Relaxed structures from a DFT study of randomly placed Al vacancies in Al8Mo3 (C2/m); 6.1 per 100 lattice sites, or 8% of the Al sites

They can include metastable forms, forms that only their symmetry keeps from distorting, and reference structures, such as a clean host or a free molecule. Many lattices were held, and may come from another functional. Learned potentials proposed many of the starting structures, and made any amorphous part.

A periodic cell (132 Al and 54 Mo atoms), relaxed in PBEsol with the lattice free:
186
Lattice="-2.7016 -8.9998 -9.5893 -13.833 5.4041 0.0016 1.9031 10.7989 -9.5885" pbc="T T T"
Al -8.056 3.949 -18.346
Al -6.091 1.824 -17.478
Al -6.013 5.385 -17.399
Al -10.676 7.051 -17.442
Al -10.595 3.7 -17.349
Al -13.419 7.194 -16.759
Al -8.739 1.882 -16.607
Al -4.106 3.552 -16.548
Mo -2.273 1.773 -15.913
Mo -11.46 8.904 -15.892
Mo -6.811 3.572 -15.787
Mo -6.827 7.199 -15.798
Mo -11.576 5.397 -15.738
Mo -2.286 5.416 -15.643
Al -0.42 3.516 -15.019
Al -14.196 1.967 -14.9
Al -14.213 5.36 -14.901
Al -9.621 7.117 -14.86
Al -5.007 -1.617 -14.806
Al -9.671 0.013 -14.802
Al -5.079 1.732 -14.779
Al -9.6 3.664 -14.821
Al -5.019 5.389 -14.764
Al -12.419 10.713 -14.092
Al -3.04 -3.572 -13.969
Al -2.995 0.087 -13.985
Al -7.657 1.727 -13.959
Al -3.036 3.439 -13.989
Al -12.249 3.532 -13.973
Al -7.623 5.426 -14.005
Al -12.304 7.241 -14.002
Al -7.74 -1.699 -13.907
Al -3.123 7.26 -13.939
Al -7.691 9.069 -13.895
Mo -1.323 5.338 -13.224
Mo -15.049 3.604 -12.96
Mo -10.444 5.406 -12.956
Mo -10.504 8.992 -12.957
Mo -10.422 1.776 -12.869
Mo -1.205 1.795 -12.944
Mo -5.825 3.579 -12.891
Mo -5.844 7.227 -12.872
Mo -10.404 -1.807 -12.848
Mo -5.834 0.006 -12.838
Al -13.251 8.991 -12.268
Al -3.915 -1.739 -12.208
Al -8.54 3.592 -12.229
Al -3.87 5.304 -12.215
Al -13.182 5.403 -12.241
Al -8.576 7.272 -12.165
Al -8.549 -0.005 -12.118
Al -13.206 1.64 -12.091
Al -3.861 1.834 -12.126
Al -3.957 9.009 -12.123
Al -13.194 -1.679 -12.008
Al -11.439 10.905 -11.523
Al -1.996 7.135 -11.403
Al -1.967 -3.663 -11.348
Al -6.647 -1.833 -11.301
Al -1.984 0.046 -11.288
Al -6.584 1.806 -11.25
Al -11.28 3.596 -11.329
Al -6.608 5.4 -11.302
Al -11.269 7.235 -11.33
Al -6.673 9.11 -11.312
Al -15.752 -1.714 -11.239
Al -11.247 -0.029 -11.214
Al -9.219 12.383 -10.687
Al -0.095 5.469 -10.595
Al -0.018 8.831 -10.607
Al -9.289 9.379 -10.581
Al -4.641 -3.607 -10.473
Al -4.589 -7.181 -10.411
Al -4.652 0.038 -10.365
Al -9.26 1.823 -10.411
Al -13.911 3.567 -10.403
Al -4.566 3.605 -10.394
Al -9.278 5.397 -10.446
Al -4.654 7.121 -10.41
Al -13.955 7.238 -10.444
Al -4.634 10.912 -10.397
Al -13.938 -3.595 -10.326
Al -9.269 -1.907 -10.344
Mo -2.841 -5.341 -9.7
Mo -2.756 -1.818 -9.672
Mo -11.965 9.072 -9.652
Mo -11.987 12.563 -9.652
Mo -7.479 14.349 -9.674
Mo -7.226 -7.197 -9.573
Mo -7.252 -3.605 -9.556
Mo -7.362 3.611 -9.607
Mo -11.941 5.403 -9.593
Mo -2.744 5.396 -9.551
Mo -7.311 7.204 -9.578
Mo -2.722 8.988 -9.623
Mo -11.853 -1.896 -9.545
Mo -7.312 0.016 -9.528
Mo -11.888 1.828 -9.534
Mo -2.733 1.806 -9.495
Mo -7.261 10.875 -9.536
Al -9.974 -3.988 -8.759
Al -14.568 1.471 -8.833
Al -0.809 3.679 -8.767
Al -9.973 7.33 -8.832
Al -5.377 9.02 -8.76
Al -0.689 10.779 -8.794
Al -5.273 -5.398 -8.676
Al -5.355 -1.857 -8.708
Al -14.741 -1.481 -8.66
Al -9.983 -0.001 -8.686
Al -10.035 3.597 -8.683
Al -0.804 7.152 -8.734
Al -10.037 14.123 -8.706
Al -0.855 -0.084 -8.591
Al -5.418 5.244 -8.562
Al -10.033 11.108 -8.551
Al -5.409 1.955 -8.546
Al -3.406 -0.067 -7.854
Al -3.402 7.179 -7.866
Al -12.671 7.255 -7.934
Al 1.245 8.952 -7.901
Al -8.043 9.066 -7.911
Al -12.625 10.882 -7.87
Al -3.149 -3.653 -7.763
Al -8.029 -1.829 -7.849
Al -12.59 -0.046 -7.843
Al -8.017 1.872 -7.801
Al -12.789 3.567 -7.838
Al -8.008 5.363 -7.841
Al -3.397 3.609 -7.723
Al -10.661 -1.953 -7.056
Al -10.71 5.485 -7.045
Al -6.102 7.226 -6.974
Al -1.473 9.033 -7.033
Al -10.687 9.066 -6.975
Al -6.078 -3.606 -6.93
Al -6.088 -0.013 -6.942
Al -10.705 1.804 -6.878
Al -1.468 1.906 -6.852
Al -1.503 5.318 -6.794
Mo -13.358 5.459 -6.274
Mo -8.8 7.231 -6.321
Mo -4.205 8.998 -6.31
Mo -4.252 -1.828 -6.229
Mo -8.784 -0.006 -6.218
Mo -8.89 3.643 -6.164
Mo 0.32 7.225 -6.223
Mo -13.278 9.048 -6.244
Mo -8.724 10.806 -6.218
Mo -4.068 1.716 -6.041
Mo -13.278 1.781 -6.026
Mo -4.098 5.474 -6.02
Al -2.21 -0.217 -5.398
Al -6.941 1.856 -5.284
Al -6.949 5.443 -5.251
Al -2.208 -3.538 -5.245
Al -6.994 -1.821 -5.189
Al -11.544 -0.175 -5.229
Al -11.494 3.77 -5.248
Al -11.552 7.172 -5.22
Al -5.075 3.61 -4.457
Al -0.335 1.757 -4.383
Al -14.199 3.639 -4.366
Al -9.551 8.952 -4.362
Al -5.062 -0.024 -4.314
Al -9.67 1.649 -4.272
Al -9.572 5.569 -4.329
Mo -12.357 1.805 -3.635
Mo -3.157 1.762 -3.62
Mo -7.785 3.61 -3.517
Mo -3.17 5.463 -3.538
Mo -12.407 9.005 -3.502
Mo -3.187 -1.761 -3.421
Mo -7.632 0.043 -3.363
Mo -12.354 5.43 -3.297
Al -1.25 3.591 -2.732
Al -1.214 -0.013 -2.622
Al -10.477 3.626 -2.645
Al -5.867 1.977 -2.497
Al -5.883 5.24 -2.471
Al -3.876 0.043 -1.758
Al -13.161 3.514 -1.782
Al -3.858 3.589 -1.756
Al -8.477 1.844 -1.745
Al -8.491 5.305 -1.704
Mo -0.037 -0.043 -0.09

A periodic cell (132 Al and 54 Mo atoms), relaxed in PBEsol with the lattice free:
186
Lattice="-7.2995 -7.2404 -9.5933 -9.1912 10.835 0.0117 6.5083 9.0299 -9.5824" pbc="T T T"
Mo -5.384 7.192 -19.128
Al -8.024 11.125 -18.424
Al -3.454 5.381 -18.27
Al -6.095 9.048 -17.457
Al -10.696 10.857 -17.448
Al -1.48 3.664 -17.339
Al -6.098 5.394 -17.301
Al -8.765 9.12 -16.617
Al -4.198 3.564 -16.453
Al -4.175 7.271 -16.512
Al -8.815 12.768 -16.319
Mo -11.487 9.023 -15.883
Mo -6.879 10.871 -15.899
Mo -2.337 1.763 -15.781
Mo -2.306 5.495 -15.657
Mo -6.848 7.331 -15.692
Mo -6.732 14.403 -15.653
Mo -6.839 3.475 -15.636
Al 0.375 5.081 -15.602
Al -5.035 1.588 -14.792
Al -0.406 7.46 -14.826
Al -5.008 9.211 -14.812
Al -9.678 10.776 -14.79
Al -4.953 12.501 -14.759
Al -4.94 5.469 -14.67
Al -9.59 7.321 -14.721
Al -12.255 7.23 -13.956
Al -3.034 -0.089 -13.936
Al -7.722 1.595 -13.95
Al -3.177 3.596 -13.881
Al -3.181 7.406 -13.854
Al -7.716 9.121 -13.915
Al -2.975 10.781 -13.933
Al -7.591 12.483 -13.907
Mo -5.934 3.54 -13.152
Mo -1.308 5.463 -13.248
Mo -5.853 7.349 -13.138
Mo -1.252 1.804 -13.033
Mo -10.469 5.36 -13.028
Mo -5.737 14.352 -12.955
Al 0.739 3.902 -12.873
Mo -10.466 9.033 -12.887
Mo -5.826 10.809 -12.904
Mo -5.835 -0.049 -12.83
Mo -1.168 9.014 -12.833
Mo -1.171 12.617 -12.843
Al 0.757 7.035 -12.398
Al -8.563 3.691 -12.337
Al -3.919 -1.82 -12.161
Al -3.894 16.231 -12.172
Al -8.564 -0.018 -12.108
Al -3.954 1.71 -12.134
Al -8.538 10.805 -12.124
Al 0.732 10.843 -12.113
Al -3.961 9.2 -11.952
Al -3.921 12.434 -12.017
Al -6.728 5.513 -11.553
Al -1.994 3.672 -11.429
Al 2.612 5.395 -11.379
Al -11.34 7.127 -11.388
Al -1.949 0.008 -11.293
Al -6.609 1.823 -11.318
Al -11.561 3.787 -11.328
Al -2.003 7.102 -11.348
Al -6.651 9.008 -11.317
Al -6.571 12.576 -11.278
Al -1.981 14.438 -11.276
Al -6.601 -1.868 -11.232
Al -1.947 10.81 -11.195
Al -4.593 3.805 -10.687
Al 0.021 1.967 -10.589
Al -9.219 5.617 -10.629
Al -4.596 7.043 -10.61
Al -9.263 1.896 -10.475
Al 0.004 5.214 -10.451
Al 4.475 7.298 -10.491
Al -9.221 8.88 -10.503
Al 0.134 8.923 -10.49
Al -9.224 -1.873 -10.41
Al 0.013 12.651 -10.371
Al -4.605 14.404 -10.437
Al -4.684 -3.514 -10.281
Al -4.692 -0.218 -10.227
Mo -7.388 -3.74 -9.696
Mo -2.71 1.818 -9.662
Mo -7.287 3.657 -9.662
Mo -7.353 0.02 -9.611
Mo -11.865 1.819 -9.579
Mo -2.651 5.352 -9.566
Mo 1.908 7.137 -9.569
Mo -7.238 7.203 -9.575
Mo -2.582 8.939 -9.556
Mo -11.818 9.006 -9.578
Mo 6.371 9.076 -9.557
Mo -7.351 10.82 -9.596
Mo -7.215 14.411 -9.603
Mo -2.689 16.277 -9.58
Mo 1.898 10.87 -9.499
Mo -2.577 12.676 -9.493
Mo -11.87 5.535 -9.44
Al -5.272 9.151 -8.973
Al -5.303 12.436 -8.898
Al -9.937 -0.015 -8.761
Al -5.332 1.898 -8.834
Al -9.969 3.729 -8.825
Al -5.355 5.357 -8.781
Al -0.733 7.138 -8.783
Al -5.355 16.228 -8.756
Al -14.573 5.369 -8.689
Al -9.998 7.219 -8.7
Al 3.783 9.065 -8.731
Al -0.718 10.797 -8.682
Al -9.89 11.004 -8.685
Al -0.737 14.442 -8.65
Al -0.644 3.186 -8.429
Al -7.679 -1.929 -7.866
Al -7.985 1.836 -7.91
Al -3.313 3.519 -7.858
Al -12.594 3.669 -7.89
Al 1.194 5.287 -7.887
Al -7.999 5.42 -7.901
Al -3.436 7.175 -7.921
Al 1.192 8.993 -7.89
Al -8.017 9.075 -7.893
Al -3.374 10.802 -7.91
Al -3.341 -0.034 -7.839
Al -12.878 7.373 -7.767
Al -3.382 14.445 -7.83
Al -6.008 -0.027 -7.145
Al -10.644 1.848 -7.067
Al -6.05 7.231 -7.099
Al -6.083 14.316 -7.064
Al -10.667 5.418 -6.95
Al -1.462 5.35 -6.994
Al 3.111 7.191 -7.046
Al -1.488 8.931 -6.979
Al -10.672 9.056 -6.953
Al -6.101 10.838 -7.026
Al -6.089 3.61 -6.949
Al -1.413 12.634 -6.772
Mo -8.784 -0.021 -6.345
Mo -8.764 3.605 -6.28
Mo -4.179 5.373 -6.305
Mo -8.771 7.226 -6.291
Mo 0.414 7.156 -6.312
Mo -4.179 8.996 -6.293
Mo -4.273 1.782 -6.248
Mo -4.137 12.612 -6.21
Mo -8.653 10.821 -6.008
Mo 0.573 3.659 -5.928
Mo -4.072 -1.736 -5.846
Al -2.246 0.171 -5.317
Al -6.848 8.858 -5.261
Al -6.94 1.747 -5.232
Al -2.356 3.584 -5.236
Al -6.945 5.46 -5.204
Al 2.329 5.527 -5.224
Al -11.455 7.162 -5.175
Al -2.416 7.179 -5.207
Al -2.376 10.714 -5.214
Al -6.772 12.652 -5.164
Al -0.456 1.831 -4.421
Al -4.965 3.633 -4.366
Al -4.933 7.218 -4.356
Al -9.612 8.906 -4.373
Al -4.997 10.8 -4.353
Al -4.972 0.118 -4.253
Al -9.52 5.342 -4.325
Al -0.423 5.552 -4.332
Mo -7.835 10.738 -3.686
Mo -3.126 -1.765 -3.52
Mo 1.401 3.647 -3.489
Mo -3.108 1.808 -3.395
Mo -3.129 5.413 -3.279
Mo -3.144 9.058 -3.271
Mo -7.708 7.26 -3.245
Al -1.248 0.025 -2.687
Al -1.214 3.582 -2.608
Al -5.815 5.424 -2.593
Al -5.862 9.091 -2.539
Al 1.117 1.63 -1.696
Al -3.872 3.559 -1.692
Al -3.916 7.235 -1.689
Al -8.492 9.161 -1.691
Al -1.976 1.759 -0.895
Al -6.551 7.281 -0.788

A periodic cell (132 Al and 54 Mo atoms), relaxed in PBEsol with the lattice free:
186
Lattice="-2.6883 -9.0815 -9.5338 -13.7749 5.4309 0.0249 6.5175 9.0787 -9.543" pbc="T T T"
Mo -9.934 5.453 -18.931
Al 1.173 -0.004 -18.174
Al -8.019 3.631 -18.182
Al -1.395 3.594 -17.43
Al -6.058 5.431 -17.36
Al 3.082 1.913 -17.276
Al -10.683 3.6 -17.209
Al 0.498 1.932 -16.468
Al -4.15 3.607 -16.45
Al -8.726 1.775 -16.446
Al -8.729 5.452 -16.435
Mo -2.233 1.815 -15.765
Mo -2.28 5.41 -15.829
Mo -6.826 7.27 -15.771
Mo -6.829 3.622 -15.74
Mo -11.373 1.79 -15.52
Mo 2.412 0.066 -15.444
Mo 2.449 3.701 -15.444
Al -0.411 -0.053 -14.847
Al -0.448 3.688 -14.757
Al -5.039 -1.798 -14.669
Al -5.006 1.768 -14.668
Al -9.515 3.63 -14.665
Al -5.019 5.436 -14.689
Al -9.415 7.288 -14.681
Al -3.04 -0.041 -13.905
Al -7.561 1.786 -13.864
Al -3.055 3.602 -13.867
Al -3.04 7.193 -13.901
Al -7.578 -1.767 -13.845
Al -7.585 5.513 -13.817
Al -7.531 9.072 -13.828
Al 1.376 5.363 -13.694
Mo 3.354 3.662 -13.108
Mo -1.296 -1.803 -12.972
Mo -1.299 1.741 -12.973
Mo -10.359 5.532 -13.017
Mo -10.403 -1.781 -12.902
Mo -10.364 1.812 -12.886
Mo -1.231 5.406 -12.879
Mo -1.215 -5.447 -12.819
Mo -5.83 -3.631 -12.814
Mo -5.773 3.619 -12.794
Mo -5.744 7.269 -12.793
Mo -5.784 -0.021 -12.741
Al 0.791 0.1 -12.503
Al 0.706 -3.462 -12.319
Al 0.761 7.397 -12.253
Al 0.846 3.241 -12.222
Al -8.474 3.643 -12.157
Al -8.477 0.012 -12.115
Al -3.876 5.417 -12.105
Al -3.872 9.047 -12.117
Al -3.914 -5.388 -12.036
Al -3.853 -1.789 -12.008
Al -3.813 1.632 -11.996
Al -8.467 10.769 -11.987
Al -8.623 7.469 -11.918
Al -1.969 -3.56 -11.253
Al -11.175 0.012 -11.27
Al -11.212 3.732 -11.342
Al -6.533 -5.471 -11.163
Al -6.511 1.82 -11.166
Al -1.93 3.518 -11.239
Al -6.571 5.456 -11.209
Al -1.934 7.22 -11.227
Al -6.506 -1.827 -11.107
Al -6.552 9.074 -11.142
Al 2.828 5.211 -11.044
Al -0.1 -1.604 -10.555
Al 0.059 5.374 -10.551
Al -0.09 1.64 -10.467
Al -9.228 -1.825 -10.406
Al -13.788 0.037 -10.424
Al -9.223 1.856 -10.396
Al -9.255 5.462 -10.403
Al 0.015 9.062 -10.435
Al -4.582 10.894 -10.352
Al -4.583 3.61 -10.343
Al -4.538 7.243 -10.326
Al -4.637 -7.145 -10.224
Al 4.556 7.069 -10.162
Al -4.633 -0.153 -10.125
Al -4.715 -3.63 -10.037
Mo -7.422 -3.66 -9.599
Mo -11.872 -1.837 -9.557
Mo -11.844 1.84 -9.554
Mo 1.697 3.526 -9.568
Mo -2.68 5.392 -9.565
Mo 1.903 7.281 -9.594
Mo -2.638 9.082 -9.554
Mo 1.895 10.804 -9.586
Mo -2.583 -5.446 -9.546
Mo -2.624 -1.838 -9.473
Mo -7.348 0.042 -9.505
Mo 1.898 0 -9.546
Mo -7.287 3.652 -9.48
Mo -7.228 7.232 -9.484
Mo -7.099 10.987 -9.5
Mo -2.747 1.773 -9.423
Al -9.97 7.48 -9.005
Al -0.795 7.215 -8.753
Al -9.954 -3.691 -8.722
Al -0.727 -3.553 -8.742
Al -14.54 -1.821 -8.691
Al -9.942 -0.001 -8.69
Al -0.831 -0.01 -8.664
Al -0.798 3.587 -8.732
Al -9.965 3.661 -8.663
Al -0.742 10.868 -8.692
Al -5.27 5.492 -8.583
Al -5.291 8.982 -8.586
Al -5.358 1.847 -8.538
Al 1.161 5.409 -7.959
Al -8.14 9.217 -7.968
Al -7.931 -1.853 -7.871
Al -12.574 0.006 -7.85
Al -7.995 1.828 -7.786
Al 1.171 1.791 -7.846
Al -3.401 3.639 -7.761
Al -12.592 3.672 -7.829
Al -8.032 5.499 -7.771
Al 1.201 9.042 -7.847
Al -3.379 10.833 -7.804
Al -3.341 -3.629 -7.74
Al -3.433 -0.11 -7.696
Al -5.968 -3.669 -7.221
Al 3.115 3.754 -7.14
Al 3.175 7.039 -7.054
Al -1.431 -5.421 -6.976
Al -5.989 -0.186 -6.96
Al -1.548 5.499 -6.988
Al -10.618 5.552 -6.956
Al -1.527 8.978 -6.975
Al -10.658 -1.845 -6.939
Al -1.467 -1.808 -6.889
Al -10.665 1.804 -6.928
Al -1.508 1.802 -6.885
Al -6.073 7.166 -6.777
Al -6.114 3.812 -6.695
Mo 0.36 3.642 -6.256
Mo 0.437 7.212 -6.264
Mo -8.763 -0.052 -6.227
Mo -13.331 1.818 -6.235
Mo -8.794 3.606 -6.178
Mo -8.79 7.373 -6.202
Mo -4.149 9.042 -6.171
Mo 0.413 0.014 -6.128
Mo -4.077 5.464 -6.115
Mo -4.145 1.817 -6.025
Mo -4.083 -1.925 -5.832
Al -2.124 -3.661 -5.169
Al -6.949 -1.951 -5.242
Al -11.523 -0.016 -5.159
Al -6.923 1.722 -5.242
Al -11.514 3.596 -5.186
Al -2.277 3.695 -5.159
Al 2.195 5.37 -5.234
Al -11.528 7.39 -5.22
Al -6.9 9.056 -5.194
Al -2.249 -0.012 -4.997
Al -9.564 1.756 -4.359
Al -9.454 5.487 -4.41
Al -0.349 -1.842 -4.278
Al -0.38 1.858 -4.303
Al -4.925 3.669 -4.288
Al -0.365 5.436 -4.349
Al -9.562 9.071 -4.328
Mo -3.194 -1.993 -3.456
Mo -7.793 -0.051 -3.374
Mo -3.135 1.891 -3.398
Mo -7.717 3.571 -3.44
Mo -12.214 5.453 -3.382
Mo -12.263 1.819 -3.235
Al -5.737 1.61 -2.792
Al -5.85 5.464 -2.662
Al -10.395 3.625 -2.632
Al -10.414 7.249 -2.607
Al -3.587 -0.057 -1.756
Al 0.563 1.734 -1.763
Al -8.447 5.418 -1.791
Al -8.461 1.79 -1.743
Al -13.229 3.741 -1.738
Al -6.502 3.547 -0.954
Al -11.117 5.425 -0.866
Mo -9.177 3.624 -0.007
